Relaxed structures: Fm-3m KCl(110) on P21/c Ba2TiO4(10-1)

3 cells of KCl(110) on 1 of Ba2TiO4(10-1), with [1-1-2] along [010]; the film is strained by +0.1% and −2.9% in the plane and +1.4% along its normal. The learned potential PET-MAD placed the film on the substrate, for up to three pairs of terminations. DFT then relaxed up to 6 Å on each side of the interface, with the rest of the substrate held and the rest of the film rigid, and the same atoms of each slab alone.

The interface (24 Ba, 27 Cl, 27 K, 48 O and 12 Ti atoms), relaxed in r2SCAN+rVV10:
138
Lattice="7.6536 0 0 0 10.497 0 0 0 51.2" pbc="T T F"
O 0.936 0.413 6.871
O 4.827 2.398 6.987
Ba 2.191 2.599 7.349
O 3.703 9.778 7.592
Ba 6.048 0.283 7.815
O 7.555 3.457 8.028
O 5.271 5.269 7.996
Ti 5.717 3.523 8.073
Ti 1.97 10.087 8.085
Ba 3.798 7.308 8.283
Ba 0.019 6.218 8.519
O 1.312 8.497 8.658
O 1.928 0.828 9.451
O 5.297 2.916 9.741
O 2.398 5.77 9.712
O 5.892 7.609 9.778
O 6.219 10.436 10.624
Ba 0.02 2.288 10.913
O 7.563 5.057 10.938
Ba 4.984 5.149 11.085
Ti 5.535 8.811 11.092
Ba 3.81 1.307 11.294
Ti 1.672 5.25 11.281
Ba 1.205 8.904 11.281
O 3.757 8.923 11.297
O 2.439 3.667 11.727
O 2.032 6.476 12.578
O 1.341 0.73 12.712
O 6.312 8.313 12.677
O 5.622 2.567 12.81
O 5.209 5.358 13.751
O 3.91 0.063 14.008
Ba 6.448 0.152 14.114
Ba 3.83 7.769 14.07
Ti 5.966 3.741 14.154
Ti 2.139 0.236 14.276
Ba 2.622 3.825 14.316
O 0.083 3.913 14.422
Ba 0.004 6.705 14.361
O 1.383 9.116 14.68
O 1.795 1.409 15.62
O 5.168 3.247 15.719
O 2.486 6.16 15.754
O 5.859 7.997 15.852
O 6.271 0.291 16.793
Ba 7.65 2.702 17.112
O 7.57 5.494 17.05
Ba 5.032 5.582 17.156
Ti 5.514 9.171 17.197
Ti 1.687 5.666 17.319
Ba 3.823 1.638 17.403
Ba 1.205 9.255 17.359
O 3.744 9.344 17.465
O 2.444 4.049 17.722
O 2.032 6.84 18.663
O 1.341 1.093 18.796
O 6.312 8.677 18.761
O 5.622 2.931 18.895
O 5.281 5.742 19.768
O 3.873 0.479 20.116
Ba 3.834 8.115 20.12
Ti 5.965 4.128 20.222
Ba 6.409 0.436 20.285
Ti 2.103 0.578 20.388
Ba 2.651 4.116 20.36
Ba 0.019 7.096 20.398
O 0.068 4.312 20.591
O 1.383 9.439 20.78
O 1.728 1.782 21.707
O 5.194 3.63 21.805
O 2.865 6.273 21.77
O 5.734 8.672 21.881
Ba 7.533 3.049 22.996
O 0.256 6.565 23.022
O 6.26 0.762 23.216
Ti 1.949 5.944 23.304
Ba 3.734 2.158 23.433
Ba 5.309 6.4 23.402
Ti 5.327 9.679 23.372
Ba 1.117 9.118 23.599
O 3.566 10.062 23.572
O 2.061 4.162 23.691
O 2.763 6.92 24.555
O 5.941 8.69 24.721
Cl 6.364 4.415 25.59
K 6.385 0.877 26.424
K 1.716 4.603 26.367
K 3.885 8.356 26.367
Cl 3.722 2.341 26.56
Cl 1.265 9.832 26.626
K 5.208 4.286 28.548
Cl 0.167 2.71 28.687
Cl 2.778 6.269 28.672
K 0.155 7.955 28.709
Cl 5.27 9.688 28.794
K 2.622 0.878 28.86
K 6.546 0.961 30.94
K 1.445 4.441 30.899
Cl 6.52 6.128 30.852
Cl 3.984 2.692 30.96
K 4 7.909 30.96
Cl 1.401 9.617 31.009
K 2.707 0.917 33.18
Cl 0.156 2.667 33.18
K 5.258 4.416 33.18
Cl 2.707 6.166 33.18
K 0.156 7.915 33.18
Cl 5.258 9.665 33.18
K 6.534 0.917 35.417
Cl 3.983 2.667 35.417
K 1.431 4.416 35.417
Cl 6.534 6.166 35.417
K 3.983 7.915 35.417
Cl 1.431 9.665 35.417
K 2.707 0.917 37.655
Cl 0.156 2.667 37.655
K 5.258 4.416 37.655
Cl 2.707 6.166 37.655
K 0.156 7.915 37.655
Cl 5.258 9.665 37.655
K 6.534 0.917 39.892
Cl 3.983 2.667 39.892
K 1.431 4.416 39.892
Cl 6.534 6.166 39.892
K 3.983 7.915 39.892
Cl 1.431 9.665 39.892
Cl 0.159 2.665 42.149
Cl 2.71 6.164 42.149
Cl 5.261 9.663 42.149
K 2.713 0.919 42.158
K 5.264 4.418 42.158
K 0.162 7.917 42.158
K 6.535 0.912 44.274
Cl 3.99 2.668 44.327
K 1.432 4.411 44.274
Cl 6.541 6.167 44.327
K 3.983 7.91 44.274
Cl 1.439 9.666 44.327

The strained slab of Fm-3m KCl(110) alone (27 Cl and 27 K atoms), relaxed in r2SCAN+rVV10:
54
Lattice="7.6536 0 0 0 10.497 0 0 0 32" pbc="T T F"
Cl 3.987 2.672 7.094
Cl 6.545 6.169 7.098
Cl 1.439 9.666 7.088
K 6.529 0.917 7.159
K 1.428 4.402 7.156
K 3.98 7.905 7.154
K 2.715 0.924 9.255
Cl 0.153 2.661 9.297
K 5.265 4.419 9.265
Cl 2.706 6.162 9.292
K 0.169 7.927 9.261
Cl 5.256 9.659 9.288
Cl 3.985 2.668 11.533
K 1.432 4.413 11.549
Cl 6.537 6.172 11.532
K 3.983 7.914 11.546
Cl 1.434 9.668 11.533
K 6.532 0.911 11.551
K 2.706 0.918 13.766
Cl 0.155 2.668 13.766
K 5.257 4.417 13.766
Cl 2.706 6.167 13.766
K 0.155 7.916 13.766
Cl 5.257 9.666 13.766
K 6.533 0.918 16.003
Cl 3.982 2.668 16.003
K 1.43 4.417 16.003
Cl 6.533 6.167 16.003
K 3.982 7.916 16.003
Cl 1.43 9.666 16.003
K 2.706 0.918 18.24
Cl 0.155 2.668 18.24
K 5.257 4.417 18.24
Cl 2.706 6.167 18.24
K 0.155 7.916 18.24
Cl 5.257 9.666 18.24
K 6.533 0.918 20.477
Cl 3.982 2.668 20.477
K 1.43 4.417 20.477
Cl 6.533 6.167 20.477
K 3.982 7.916 20.477
Cl 1.43 9.666 20.477
K 2.712 0.92 22.744
Cl 0.158 2.666 22.734
K 5.263 4.419 22.744
Cl 2.709 6.165 22.734
K 0.16 7.918 22.744
Cl 5.26 9.664 22.734
K 6.533 0.913 24.86
Cl 3.989 2.67 24.912
K 1.431 4.412 24.86
Cl 6.54 6.169 24.912
K 3.982 7.911 24.86
Cl 1.438 9.668 24.912
